Relaxed structures: Fm-3m Pt(100) on P4/nmm ThOS(001)

2 cells of Pt(100) on 1 of ThOS(001), with [010] along [100]; the film is strained by +0.8% and +0.8% in the plane and −1.2% along its normal. The learned potential PET-MAD placed the film on the substrate, for up to three pairs of terminations. DFT then relaxed up to 6 Å on each side of the interface, with the rest of the substrate held and the rest of the film rigid, and the same atoms of each slab alone.

The interface (O8Pt12S8Th8), relaxed in r2SCAN+rVV10:
36
Lattice="3.9669 0 0 0 3.9669 0 0 0 50.4" pbc="T T F"
S 1.977 0.003 6.897
Th 3.966 1.981 8.026
O 0.002 0 9.356
O 1.986 1.984 9.357
Th 1.984 0.002 10.697
S 0 1.983 11.784
S 1.983 0 13.66
Th 0 1.983 14.748
O 0 0 16.099
O 1.983 1.983 16.099
Th 1.983 0 17.45
S 0 1.983 18.537
S 1.983 0 20.413
Th 0 1.983 21.5
O 0 0 22.852
O 1.983 1.983 22.852
Th 1.983 0 24.203
S 0 1.983 25.29
S 1.983 0 27.166
Th 3.966 1.982 28.25
O 1.982 1.982 29.605
O 3.966 3.964 29.605
Th 1.982 3.964 30.962
S 3.965 1.979 32.027
Pt 1.035 0.933 33.865
Pt 2.921 3.015 33.865
Pt 2.963 0.975 35.849
Pt 0.992 2.971 35.849
Pt 0.984 0.982 37.772
Pt 2.97 2.963 37.772
Pt 2.969 0.98 39.68
Pt 0.985 2.964 39.68
Pt 0.986 0.98 41.616
Pt 2.97 2.963 41.616
Pt 2.97 0.98 43.503
Pt 0.986 2.964 43.503

The strained slab of Fm-3m Pt(100) alone (Pt12), relaxed in r2SCAN+rVV10:
12
Lattice="3.9669 0 0 0 3.9669 0 0 0 23.04" pbc="T T F"
Pt 0.979 0.969 6.78
Pt 2.962 2.953 6.78
Pt 2.962 0.969 8.647
Pt 0.978 2.953 8.647
Pt 0.978 0.969 10.559
Pt 2.961 2.953 10.559
Pt 2.961 0.969 12.486
Pt 0.977 2.953 12.486
Pt 0.978 0.969 14.421
Pt 2.962 2.952 14.421
Pt 2.961 0.969 16.308
Pt 0.978 2.953 16.308
